Relaxed structures from a DFT study of these cases:
- an O vacancy with added N near the interface of amorphous HfO2 on amorphous InGa3Zn2O8
- an O vacancy near the interface of amorphous HfO2 on amorphous InGa3Zn2O8

They can include metastable forms and reference structures, such as a clean host or a free molecule. Learned potentials proposed many of the starting structures, and made any amorphous part.

A periodic cell (Ga30Hf40In10NO159Zn20, charge +2, net moment 1 μB), relaxed in r2SCAN:
260
Lattice="11 0 0 0 11 0 0 0 25.96" pbc="T T T"
O 6.302 8.414 0.044
Ga 0.85 4.849 0.197
O 0.593 1.33 0.395
Ga 1.794 9.358 0.56
O 4.517 5.75 0.747
O 4.285 10.998 0.664
O 0.434 8.127 0.885
O 3.433 8.46 0.907
Zn 4.731 1.91 0.97
O 10.25 5.855 0.975
In 9.726 2.425 1.104
O 7.628 9.988 1.308
Zn 7.219 0.875 1.711
O 1.82 5.519 1.673
O 7.173 5.857 1.701
Zn 7.059 7.927 1.777
In 9.816 9.79 1.81
O 1.073 10.386 1.957
Ga 1.398 1.303 2.138
O 6.206 2.615 2.141
Zn 5.694 4.572 2.079
Ga 4.489 9.78 2.087
O 3.148 2.039 2.183
Ga 0.517 6.778 2.283
O 8.936 7.83 2.326
O 0.569 3.036 2.399
O 9.287 0.811 2.456
Ga 8.89 5.591 2.526
In 3.472 6.767 2.459
O 8.871 3.707 2.554
Zn 2.614 3.851 2.705
O 5.235 8.089 2.847
O 5.786 0.076 2.975
O 1.727 7.864 3.149
O 4.232 4.898 3.375
O 3.37 10.172 3.504
Zn 7.543 2.857 3.648
O 10.573 5.815 3.566
Zn 4.055 1.027 3.709
Ga 1.521 9.669 3.739
Ga 0.153 4.079 3.904
O 10.297 9.622 3.968
O 1.158 0.759 4.076
O 8.157 6.052 4.27
In 10.071 0.777 4.504
In 9.031 7.955 4.499
Ga 6.739 10.659 4.479
O 1.885 4.29 4.567
Ga 5.427 7.892 4.709
O 7.082 8.896 4.706
O 8.011 0.987 4.938
O 3.47 6.907 4.869
O 10.216 2.965 5.031
O 6.583 3.559 5.103
Ga 3.462 5.057 5.162
O 3.665 1.992 5.264
Ga 7.2 5.193 5.539
O 1.605 9.316 5.594
O 5.883 6.44 5.704
O 5.849 0.265 5.97
In 1.887 1.262 6.02
Ga 2.748 8.026 6.122
Zn 5.044 2.907 6.179
O 4.559 8.702 6.336
O 9.708 7.903 6.466
O 10.793 0.318 6.557
Zn 0.003 9.308 6.688
Ga 7.437 1.127 6.771
Ga 10.41 3.393 6.804
O 4.058 4.54 6.841
Ga 4.716 10.396 7.098
O 1.026 2.659 7.317
O 10.519 5.144 7.296
O 7.929 5.19 7.259
O 3.006 0.022 7.388
Zn 5.633 7.23 7.396
O 6.291 2.334 7.582
O 9.059 2.311 7.579
Ga 9.114 6.603 7.621
O 2.015 7.433 7.705
O 8.285 10.752 7.782
Ga 9.905 0.62 8.203
Zn 0.956 5.849 8.225
O 7.373 7.63 8.248
O 5.742 10.404 8.607
In 7.662 3.632 8.673
O 0.367 9.809 8.668
Ga 4.175 4.667 8.769
Ga 7.403 9.418 8.813
O 4.513 6.682 8.866
Ga 2.172 10.345 8.89
Zn 1.744 2.656 9.022
O 3.742 2.872 9.144
Zn 5.425 1.577 9.179
O 10.184 6.896 9.222
Ga 2.825 7.399 9.447
O 5.975 4.647 9.57
O 2.367 5.458 9.585
O 3.423 9.189 9.598
O 1.916 0.779 9.963
O 9.874 0.964 10.04
Ga 10.726 8.684 10.036
O 7.138 2.107 10.107
O 8.918 9.241 10.125
In 6.24 6.671 10.17
O 8.872 4.178 10.44
O 6.405 8.868 10.473
O 1.329 7.81 10.617
Ga 9.655 5.841 10.68
Ga 4.835 9.923 10.658
O 4.813 0.738 10.772
O 1.15 3.138 10.781
Ga 8.291 1.02 11.019
Zn 0.471 0.443 11.143
In 3.269 2.002 11.219
N 8.117 6.77 11.251
Ga 1.872 4.813 11.405
Zn 7.226 3.53 11.564
O 3.552 4.026 11.701
O 0.03 5.308 11.717
Ga 7.887 9.011 11.666
O 5.007 6.703 11.857
O 0.07 9.596 11.857
In 10.304 3.151 12.085
O 7.655 10.759 12.223
O 4.608 9.432 12.405
O 8.353 2.154 12.517
Ga 4.72 5.076 12.549
Ga 1.158 8.044 12.508
O 10.975 1.28 12.823
O 2.131 6.322 12.846
O 2.804 0.922 12.933
O 6.271 4.212 12.993
Zn 5.679 8.029 13.168
O 7.664 8.008 13.173
O 1.276 3.69 13.376
O 10.625 7.403 13.423
Zn 10.395 10.419 13.481
Zn 3.497 10.229 13.646
O 9.707 4.237 13.832
Hf 0.295 5.513 13.906
O 2.14 8.641 14.049
Hf 7.403 0.88 14.122
Hf 1.562 1.899 14.139
O 4.306 5.262 14.395
Zn 9.022 7.473 14.564
O 5.72 2.075 14.717
Hf 3.198 6.949 14.729
O 8.92 10.71 14.709
O 4.966 7.959 14.95
Hf 5.765 4.066 15.068
O 0.552 10.831 15.055
O 6.137 10.649 15.271
O 8.454 2.171 15.358
O 1.691 5.692 15.401
O 3.017 2.442 15.515
O 3.321 10.59 15.541
O 7.348 5.116 15.627
O 10.097 5.977 15.641
O 0.375 2.222 15.778
Hf 9.15 4.119 15.839
Hf 9.932 0.869 16.116
Hf 4.592 1.025 16.124
O 7.989 8.02 16.064
Hf 1.582 9.489 16.169
Hf 6.166 8.9 16.441
O 2.735 7.717 16.608
O 0.014 8.138 16.704
O 5.413 3.965 17.046
O 10.963 4.149 17.078
Hf 0.702 6.236 17.111
Hf 1.821 3.016 17.166
O 5.5 7.199 17.547
O 10.118 10.405 17.501
O 5.938 1.221 17.622
O 8.438 4.275 17.741
Hf 9.144 8.52 17.734
Hf 6.843 5.622 17.832
O 3.488 1.898 17.904
O 9.513 1.851 17.891
O 4.94 9.725 17.947
O 7.488 9.703 17.919
O 2.132 10.14 17.905
O 2.192 4.843 18.037
Hf 3.701 8.084 18.452
O 1.031 1.821 18.585
O 8.252 6.867 18.645
Hf 5.264 2.853 18.819
Hf 10.057 3.662 18.918
O 10.759 5.782 18.926
O 1.662 7.521 18.984
Hf 6.396 10.952 19.227
Hf 10.064 0.437 19.26
Hf 2.658 0.529 19.332
O 6.081 4.766 19.455
O 10.14 8.462 19.543
O 3.849 6.468 19.691
O 6.904 2.099 19.807
Hf 1.784 5.631 19.942
O 4.613 0.949 20.007
O 3.242 9.425 20.101
O 8.354 10.819 20.125
O 0.763 10.807 20.193
O 8.85 4.552 20.276
O 4.163 3.46 20.442
O 0.719 3.924 20.355
Hf 9.468 6.525 20.446
O 9.838 2.102 20.473
Hf 0.975 8.79 20.513
O 6.128 9.761 20.943
O 2.342 1.623 21.151
Hf 4.739 5.333 21.198
Hf 7.61 3.271 21.277
O 0.407 6.816 21.281
O 8.04 7.697 21.309
Hf 0.537 2.306 21.545
O 2.658 5.617 21.771
Hf 8.096 9.641 21.797
Hf 4.361 9.057 21.868
O 10.255 9.479 21.946
Hf 4.188 2.02 22.001
O 6.636 4.909 22.005
O 5.291 7.193 22.031
O 2.271 8.462 22.175
O 6.208 2.159 22.508
O 9.142 5.739 22.486
O 4.2 10.972 22.527
O 8.682 2.823 22.944
O 4.228 3.982 22.913
Hf 7.234 6.682 22.94
Hf 1.614 6.785 23.086
O 0.412 0.942 23.245
O 0.458 3.485 23.151
O 7.185 8.719 23.494
O 8.648 10.789 23.487
Hf 10.648 10.161 23.748
Hf 9.645 4.383 23.875
O 3.149 1.727 24.036
O 0.311 8.216 24
O 4.288 8.933 24.03
Hf 7.073 2.208 24.386
O 3.089 6.38 24.435
O 0.298 5.804 24.539
O 5.784 5.976 24.476
Hf 3.897 10.872 24.558
O 6.046 0.33 24.67
Hf 1.248 2.182 24.679
O 8.45 6.585 24.749
Hf 4.117 4.486 24.791
O 1.903 10.299 24.963
O 8.026 3.909 25.083
Hf 7.479 9.983 25.099
O 5.41 3.017 25.405
Hf 10.159 7.358 25.408
Hf 4.619 7.457 25.351
O 10.652 3.503 25.545
O 2.314 3.824 25.49
O 9.559 9.434 25.519
Zn 7.184 5.462 25.801
O 8.151 1.25 25.923

A periodic cell (Ga30Hf40In10NO159Zn20, charge +3), relaxed in r2SCAN:
260
Lattice="11 0 0 0 11 0 0 0 25.96" pbc="T T T"
Ga 0.839 4.881 0.185
O 0.554 1.325 0.355
Ga 1.772 9.355 0.523
O 4.472 5.754 0.731
O 4.303 10.993 0.67
O 0.527 8.028 0.816
Zn 4.72 1.91 0.933
O 3.416 8.468 0.914
In 9.668 2.442 1.043
O 10.215 5.85 0.963
O 7.624 9.971 1.341
O 1.77 5.527 1.699
O 7.129 5.858 1.677
Zn 7.024 7.957 1.744
Zn 7.211 0.842 1.756
In 9.723 9.822 1.808
O 0.955 10.351 1.91
Zn 5.642 4.581 2.014
Ga 1.328 1.296 2.091
O 3.086 2.038 2.127
Ga 4.495 9.76 2.086
O 6.125 2.611 2.168
Ga 0.432 6.78 2.289
O 8.976 7.805 2.315
O 0.527 3.035 2.361
In 3.409 6.792 2.404
O 9.284 0.857 2.454
O 8.852 3.713 2.542
Ga 8.833 5.595 2.474
Zn 2.539 3.849 2.651
O 5.214 8.055 2.857
O 5.728 0.036 3.069
O 1.624 7.845 3.22
O 4.182 4.898 3.353
O 3.296 10.172 3.432
Zn 3.994 1.032 3.598
Zn 7.477 2.9 3.583
O 10.477 5.806 3.578
Ga 1.478 9.676 3.666
Ga 0.062 4.062 3.845
O 1.106 0.741 4.022
O 10.238 9.604 4.065
O 8.021 6.039 4.242
In 9.998 0.783 4.445
In 8.94 7.915 4.44
O 1.79 4.34 4.524
Ga 6.622 10.569 4.578
Ga 5.394 7.743 4.709
O 3.485 6.974 4.82
O 6.993 8.804 4.826
O 7.925 0.884 4.963
O 10.127 2.922 4.968
O 6.586 3.503 5.144
Ga 3.392 5.084 5.06
O 3.612 1.943 5.222
Ga 7.187 5.157 5.57
O 1.67 9.488 5.587
O 5.769 6.286 5.802
In 1.911 1 5.972
Zn 5.128 2.588 6.022
Ga 2.733 8.097 6.072
O 5.829 0.145 6.181
O 9.689 7.802 6.41
O 4.526 8.663 6.431
Zn 10.899 9.295 6.372
O 10.703 0.267 6.48
Ga 10.435 3.168 6.734
Ga 7.47 1.075 6.782
O 3.42 4.763 6.898
O 10.822 4.92 7.167
O 8.132 5.109 7.195
O 1.03 2.428 7.265
Ga 4.75 10.261 7.348
Zn 1.625 5.366 7.436
Ga 9.567 6.267 7.364
Zn 5.481 7.196 7.436
O 3.068 0.003 7.518
O 9.034 2.19 7.556
O 6.275 2.276 7.573
O 1.894 7.374 7.556
O 8.244 10.63 7.746
Ga 9.902 0.451 8.176
O 7.043 7.543 8.546
O 0.234 9.777 8.535
In 7.678 3.571 8.621
Ga 3.992 4.672 8.742
Ga 7.506 9.285 8.776
O 4.326 6.652 8.905
Ga 2.033 10.312 8.88
Zn 1.612 2.527 9.009
O 5.753 9.976 8.951
O 3.567 2.9 9.083
O 10.035 6.772 9.113
Zn 5.278 1.919 9.223
O 5.855 4.542 9.226
Ga 2.577 7.333 9.345
O 2.225 5.446 9.538
O 3.234 9.113 9.593
Ga 10.558 8.487 9.695
O 1.717 0.67 10.017
O 9.757 0.89 9.989
In 6.072 6.419 10.088
O 8.86 9.221 10.08
O 7.017 2.178 10.165
O 8.985 3.956 10.309
Ga 9.77 5.595 10.51
Ga 4.639 9.995 10.541
O 4.563 0.786 10.55
O 1.097 7.911 10.583
O 1.19 3.091 10.789
Ga 8.187 1.036 10.973
Zn 0.239 0.279 11.13
N 8.052 6.297 11.088
In 3.093 2.016 11.261
Ga 1.899 4.82 11.345
O 7.906 7.485 11.396
Zn 7.38 3.56 11.638
O 3.615 4.077 11.595
O 0.057 5.231 11.693
O 5.178 6.732 11.899
O 10.595 9.554 12.033
In 10.393 3.066 12.148
Ga 8.706 9.232 12.063
O 4.818 9.459 12.236
O 7.626 10.733 12.156
O 8.429 2.111 12.505
Ga 1.07 7.96 12.479
Ga 4.74 5.095 12.56
O 2.15 6.31 12.748
O 0.102 1.21 12.818
O 2.921 0.895 12.985
O 6.292 4.209 12.969
Zn 5.939 8.145 13.14
O 1.349 3.631 13.37
O 10.605 7.292 13.389
O 7.867 8.289 13.419
Zn 3.638 10.152 13.591
Zn 10.558 10.495 13.704
O 9.748 4.201 13.829
Hf 0.347 5.45 13.899
O 2.151 8.673 13.882
Hf 7.427 0.885 14.157
Hf 1.647 1.849 14.205
O 4.339 5.301 14.383
O 5.749 2.088 14.734
Hf 3.243 7.013 14.668
Zn 9.047 7.381 14.696
O 4.994 8.044 14.84
O 8.968 10.759 14.768
Hf 5.804 4.085 15.079
O 0.671 10.948 15.173
O 6.173 10.661 15.255
O 8.448 2.19 15.383
O 1.734 5.754 15.365
O 3.049 2.44 15.549
O 3.377 10.562 15.49
O 7.405 5.118 15.578
O 10.147 5.957 15.628
O 0.341 2.331 15.736
Hf 9.197 4.105 15.861
Hf 4.625 1.016 16.143
Hf 9.955 0.943 16.187
O 7.978 7.929 16.186
Hf 1.643 9.514 16.224
O 2.795 7.772 16.549
Hf 6.194 8.911 16.453
O 0.03 8.169 16.676
O 5.448 4.009 17.033
O 0.002 4.19 17.11
Hf 0.734 6.263 17.111
Hf 1.844 3.057 17.189
O 5.494 7.231 17.51
O 10.159 10.449 17.534
O 5.971 1.254 17.616
O 8.468 4.336 17.731
Hf 6.888 5.688 17.831
Hf 9.166 8.567 17.772
O 3.522 1.936 17.919
O 9.517 1.902 17.924
O 4.963 9.764 17.916
O 7.513 9.761 17.898
O 2.187 10.175 17.916
O 2.229 4.894 18.02
Hf 3.724 8.12 18.454
O 1.054 1.831 18.552
O 8.257 6.919 18.701
Hf 5.304 2.901 18.814
Hf 10.08 3.713 18.947
O 10.771 5.838 18.918
O 1.686 7.565 18.944
Hf 6.431 -0.001 19.244
Hf 10.091 0.468 19.303
Hf 2.703 0.576 19.359
O 6.098 4.829 19.429
O 10.168 8.507 19.553
O 3.867 6.515 19.69
O 6.94 2.143 19.797
Hf 1.805 5.681 19.94
O 4.653 0.982 20.009
O 3.271 9.461 20.093
O 8.373 10.855 20.135
O 0.805 10.842 20.194
O 0.754 3.959 20.322
O 8.861 4.588 20.275
O 4.21 3.492 20.436
O 9.878 2.143 20.488
Hf 9.48 6.562 20.466
Hf 1.001 8.829 20.52
O 6.149 9.799 20.944
O 2.373 1.679 21.138
Hf 4.756 5.367 21.201
Hf 7.626 3.302 21.297
O 0.435 6.851 21.262
O 8.067 7.744 21.325
Hf 0.571 2.359 21.564
O 2.673 5.646 21.758
Hf 8.108 9.683 21.832
Hf 4.377 9.088 21.873
O 10.275 9.542 21.939
Hf 4.222 2.057 22.013
O 6.65 4.941 21.998
O 5.309 7.227 22.028
O 2.286 8.487 22.16
O 4.206 0.005 22.523
O 6.235 2.177 22.499
O 9.162 5.77 22.468
O 4.238 4.007 22.9
Hf 7.247 6.723 22.943
O 8.7 2.862 22.953
O 0.48 3.538 23.149
Hf 1.618 6.81 23.085
O 0.435 0.982 23.227
O 7.214 8.745 23.506
O 8.667 10.815 23.518
Hf 10.658 10.204 23.756
Hf 9.638 4.432 23.893
O 3.165 1.761 24.047
O 0.299 8.243 23.97
O 4.264 8.955 24.014
Hf 7.097 2.22 24.402
O 3.081 6.381 24.41
O 0.301 5.831 24.53
O 5.772 5.983 24.462
Hf 3.91 10.895 24.555
O 6.042 0.345 24.667
Hf 1.253 2.216 24.677
O 8.467 6.551 24.728
Hf 4.112 4.501 24.785
O 1.903 10.324 24.953
O 8.044 3.913 25.113
Hf 7.469 10.002 25.162
Hf 4.617 7.477 25.331
O 5.419 3.043 25.409
Hf 10.161 7.389 25.394
O 10.662 3.523 25.53
O 2.312 3.849 25.508
O 9.576 9.438 25.535
Zn 7.168 5.474 25.779
O 8.149 1.266 25.907
O 6.261 8.412 25.948

A periodic cell (Ga30Hf40In10NO159Zn20, charge +4, net moment 1 μB), relaxed in r2SCAN:
260
Lattice="11 0 0 0 11 0 0 0 25.96" pbc="T T T"
Ga 0.899 4.932 0.179
O 0.619 1.401 0.434
Ga 1.849 9.382 0.56
O 4.405 10.956 0.644
O 4.554 5.755 0.755
O 0.607 8.05 0.824
Zn 4.853 1.86 0.94
O 3.482 8.473 0.925
In 9.717 2.462 1.05
O 10.292 5.869 0.956
O 7.727 9.968 1.351
O 1.847 5.603 1.673
O 7.227 5.872 1.709
Zn 7.318 0.853 1.773
Zn 7.137 7.972 1.778
In 9.808 9.842 1.873
O 1.026 10.37 1.947
Zn 5.739 4.574 2.023
O 3.195 1.97 2.066
Ga 4.564 9.782 2.107
Ga 1.413 1.314 2.154
O 6.226 2.627 2.172
Zn 2.688 3.844 2.248
Ga 0.489 6.831 2.308
In 3.485 6.813 2.436
O 9.114 7.819 2.355
O 9.384 0.888 2.478
O 0.791 3.135 2.524
O 8.912 3.691 2.547
Ga 8.933 5.566 2.526
O 5.305 8.095 2.84
O 5.808 0.069 3.017
O 1.69 7.886 3.25
O 4.135 4.755 3.27
O 3.373 10.214 3.46
Zn 4.115 1.079 3.635
O 10.591 5.8 3.578
Zn 7.544 2.896 3.653
Ga 1.546 9.723 3.722
Ga 0.281 4.136 4.002
O 1.16 0.764 4.055
O 10.263 9.668 4.123
O 8.147 6.044 4.263
In 10.055 0.834 4.509
In 9.032 7.93 4.5
Ga 6.719 10.627 4.526
O 3.628 6.872 4.694
Ga 5.495 7.828 4.701
O 7.103 8.872 4.774
O 7.973 0.993 4.94
O 10.25 2.98 5.041
Ga 3.539 4.983 5.021
O 3.661 2.149 5.12
O 1.721 4.641 5.106
O 6.667 3.55 5.21
Ga 7.268 5.216 5.598
O 1.662 9.396 5.6
O 5.898 6.397 5.779
In 1.951 1.304 5.931
Ga 2.734 7.972 5.871
O 5.814 0.207 6.037
Zn 5.056 2.881 6.168
O 4.513 8.664 6.289
O 9.699 7.841 6.498
Zn 10.927 9.331 6.455
O 10.811 0.361 6.567
Ga 7.399 1.151 6.744
Ga 10.361 3.276 6.839
O 3.93 4.493 6.799
Zn 1.578 5.123 7.058
Ga 4.671 10.309 7.146
O 1.106 2.711 7.25
O 8.083 5.213 7.282
O 1.991 7.087 7.293
O 3.019 0.135 7.358
Zn 5.401 7.187 7.425
O 10.685 4.971 7.454
O 6.217 2.263 7.63
O 8.998 2.266 7.631
Ga 9.514 6.393 7.591
O 8.248 10.69 7.642
Ga 9.863 0.489 8.183
O 7.03 7.595 8.475
In 7.542 3.682 8.619
Ga 7.414 9.366 8.629
O 0.197 9.752 8.61
Ga 4.047 4.551 8.712
O 5.704 10.2 8.715
Ga 2.009 10.29 8.669
O 4.349 6.601 8.923
Zn 1.707 2.356 8.967
Ga 2.579 7.207 9.069
O 3.28 9.061 9.137
O 3.665 2.732 9.203
O 2.245 5.204 9.217
Zn 5.39 1.604 9.31
O 9.908 6.996 9.345
O 5.79 4.552 9.351
O 1.889 0.579 9.946
O 9.821 0.866 10.011
Ga 10.635 8.624 10.028
O 7.129 2.248 10.143
In 6.203 6.474 10.089
O 8.678 9.32 10.083
O 1.329 7.684 10.405
Ga 4.514 9.792 10.387
O 8.12 5 10.496
O 0.979 2.9 10.717
O 4.703 0.564 10.795
Ga 9.645 5.928 10.8
Ga 1.694 4.61 10.882
Ga 8.268 1.096 10.974
O 5.934 8.674 11.039
Zn 0.412 0.314 11.092
In 3.181 1.923 11.25
O 0.091 5.205 11.633
Ga 7.606 9.223 11.56
Zn 7.308 3.667 11.695
O 3.285 4.031 11.65
O 0.101 9.37 11.843
O 5.291 6.299 11.916
O 3.472 9.121 12.011
Ga 1.744 8.244 12.196
O 7.406 10.913 12.158
N 9.306 7.224 12.31
In 10.446 2.947 12.379
O 8.463 2.213 12.453
Ga 4.567 4.814 12.624
O 8.078 7.728 12.596
Zn 5.071 8.01 12.727
O 0.053 1.004 12.818
O 2.795 1.042 13.03
O 5.978 3.665 13.001
O 2.098 6.521 12.951
O 10.011 7.137 13.406
O 1.173 3.518 13.53
Zn 10.324 10.305 13.494
Zn 3.249 10.244 13.628
O 9.617 4.372 13.74
Hf 0.478 5.367 13.851
Hf 7.143 0.947 14.08
O 1.964 8.689 14.223
Hf 1.492 1.614 14.458
O 4.354 5.245 14.452
O 8.712 10.754 14.548
O 4.928 8.07 14.635
Hf 3.159 6.967 14.776
O 5.438 1.964 14.941
Zn 8.623 6.634 14.919
Hf 5.793 3.971 15.119
O 6.05 10.573 15.15
O 0.328 10.852 15.199
O 10.66 2.277 15.329
O 8.066 2.189 15.376
O 7.416 5.12 15.423
O 1.763 5.631 15.393
O 2.928 10.93 15.441
O 10.278 5.785 15.634
O 2.571 2.643 15.743
Hf 9.347 3.87 15.78
Hf 9.608 0.792 16.08
O 8.011 7.982 16.069
Hf 4.631 0.701 16.348
Hf 6.157 8.812 16.31
Hf 1.429 9.477 16.253
O 2.651 7.72 16.617
O 10.949 8.078 16.757
O 0.151 3.984 17.117
O 5.524 3.989 17.093
Hf 0.756 6.21 17.108
O 5.484 7.204 17.421
O 4.729 9.795 17.401
Hf 2 3.133 17.523
O 10.076 10.388 17.517
O 8.535 4.357 17.588
O 6.077 1.175 17.701
Hf 6.879 5.624 17.83
Hf 9.095 8.527 17.797
O 9.499 1.883 17.85
O 7.371 9.672 17.912
O 3.618 1.841 17.983
O 2.172 10.078 17.95
O 2.335 5.048 18.066
Hf 3.668 8.152 18.433
O 1.075 1.655 18.568
O 8.229 6.879 18.68
Hf 5.4 2.846 18.863
Hf 10.068 3.676 18.896
O 10.788 5.787 18.885
O 1.7 7.607 19.059
Hf 10.274 0.509 19.209
Hf 6.645 0.072 19.367
Hf 2.794 0.456 19.414
O 6.146 4.81 19.45
O 10.132 8.435 19.573
O 3.916 6.555 19.704
O 7.074 2.156 19.84
Hf 1.839 5.721 19.982
O 3.569 9.506 20.021
O 4.789 0.983 20.055
O 8.554 10.84 20.13
O 0.877 3.892 20.185
O 8.855 4.564 20.197
O 0.882 10.774 20.244
O 4.255 3.481 20.429
O 9.967 2.144 20.459
Hf 9.487 6.508 20.451
Hf 0.893 8.787 20.598
O 6.29 9.825 20.994
O 2.444 1.641 21.127
Hf 4.798 5.372 21.193
O 0.429 6.781 21.314
O 8.129 7.711 21.344
Hf 7.708 3.324 21.368
Hf 0.651 2.37 21.557
O 2.727 5.631 21.774
Hf 4.481 9.078 21.873
Hf 8.223 9.658 21.859
Hf 4.289 2.051 22.028
O 6.678 4.934 22.009
O 5.381 7.218 22.045
O 10.358 9.47 21.996
O 2.373 8.463 22.07
O 9.166 5.664 22.423
O 6.302 2.185 22.511
O 4.273 10.995 22.526
O 4.294 4.007 22.905
O 8.782 2.844 22.993
Hf 7.304 6.701 22.961
O 0.566 3.544 23.145
Hf 1.719 6.82 23.11
O 0.501 0.994 23.244
O 7.32 8.728 23.523
O 8.762 10.809 23.523
Hf 10.753 10.212 23.803
Hf 9.7 4.445 23.925
O 3.231 1.767 24.049
O 0.44 8.264 24.01
O 4.312 8.943 24.026
Hf 7.168 2.206 24.423
O 3.168 6.372 24.425
O 0.372 5.843 24.509
O 5.855 5.973 24.491
Hf 3.978 10.889 24.56
O 6.123 0.334 24.654
Hf 1.327 2.219 24.706
O 8.587 6.503 24.699
Hf 4.203 4.498 24.794
O 1.947 10.379 24.991
O 8.12 3.9 25.149
Hf 7.555 10.001 25.18
O 5.495 3.029 25.409
Hf 10.248 7.407 25.408
Hf 4.701 7.483 25.371
O 10.747 3.543 25.548
O 9.663 9.441 25.536
O 2.399 3.853 25.583
Zn 7.27 5.486 25.813
O 8.229 1.247 25.911
O 6.366 8.395 25.951
